Relaxed surfaces of NiOs9Zn2Cu6H2 (P3m1)

Miller indices refer to the conventional cell with roughly a = 2.7 Å, c = 38.1 Å. A slab's termination, or an adsorbate's site, needn't be the most stable one. Unless it was free, the lattice is the bulk crystal's, which may come from another functional.

A (10-14) slab (30 Cu, 10 H, 5 Ni, 45 Os and 10 Zn atoms), relaxed in r2SCAN with the first 39 atoms held:
100
Lattice="2.7157 0 0 0 39.2336 0 0 0 25.8359" pbc="T T F"
Ni 0 38.116 10.737
Os 0 5.487 10.753
Cu 0 25.252 10.79
Cu 1.358 23.159 11.08
Zn 0 20.987 11.351
Cu 1.358 31.292 11.474
Os 1.358 11.993 11.552
Os 1.358 18.649 11.581
Cu 0 35.322 11.662
Os 0 3.01 11.756
Os 0 9.71 11.796
Os 1.358 0.776 12.012
H 0 37.358 12.165
Zn 1.358 28.941 12.508
Os 1.358 16.219 12.596
H 1.358 35.878 12.607
Cu 0 33.003 12.704
Os 0 7.243 12.802
Os 0 13.944 12.842
Cu 0 26.778 12.782
Os 1.358 4.923 13.036
Ni 1.358 37.552 13.02
Cu 1.358 24.689 13.073
Cu 0 22.595 13.364
Zn 1.358 20.423 13.635
Os 0 11.429 13.836
Cu 0 30.728 13.757
Os 0 18.085 13.865
Cu 1.358 34.758 13.945
Os 1.358 2.446 14.04
Os 1.358 9.147 14.079
Os 0 0.212 14.295
H 1.358 36.794 14.448
Zn 0 28.377 14.791
Os 0 15.655 14.88
H 0 35.314 14.89
Cu 1.358 32.439 14.987
Os 1.358 6.679 15.085
Cu 1.358 26.214 15.065
H 0 1.095 6.602
Os 0 4.142 7.267
Os 1.358 1.932 7.461
H 1.358 37.265 7.89
Os 1.358 17.315 8.082
Zn 1.358 29.906 8.144
Os 0 8.339 8.337
Os 1.358 6.072 8.446
Os 0 15.095 8.367
Cu 0 27.728 8.516
Ni 1.358 38.722 8.53
Cu 0 34.17 8.644
Cu 1.358 25.628 8.745
Zn 1.358 21.407 8.931
Cu 0 23.524 9.001
Cu 1.358 36.178 9.218
Os 0 12.544 9.321
Os 0 19.179 9.291
Cu 0 31.775 9.311
Os 1.358 3.613 9.469
Os 1.358 10.308 9.479
Os 0 1.331 9.697
H 1.358 37.894 9.877
Os 0 16.753 10.303
H 0 36.452 10.3
Zn 0 29.461 10.357
Os 1.358 7.83 10.502
Cu 1.358 33.538 10.55
Os 1.358 14.502 10.554
Cu 1.358 27.31 10.621
Os 1.358 13.357 15.165
Cu 0 24.126 15.236
Os 0 4.351 15.338
Ni 0 36.939 15.316
Cu 1.358 22 15.536
Zn 0 19.82 15.922
Cu 1.358 30.221 15.924
Os 1.358 10.861 16.141
Cu 0 34.27 16.115
Os 1.358 17.508 16.162
Os 0 1.866 16.371
Os 0 8.59 16.388
Os 1.358 38.89 16.447
H 0 36.089 16.783
Cu 0 25.718 17.132
Cu 0 32.076 17.131
Os 1.358 15.081 17.223
Zn 1.358 27.799 17.212
Cu 1.358 23.644 17.328
Os 0 6.113 17.387
Os 0 12.819 17.378
Os 1.358 3.84 17.509
Ni 1.358 36.562 17.496
Cu 0 21.529 17.69
Cu 0 29.741 17.898
Cu 1.358 34.043 18.11
Os 0 10.247 18.32
Os 0 17.074 18.263
Zn 1.358 19.397 18.446
Os 1.358 8.019 18.6
H 1.358 35.577 18.749
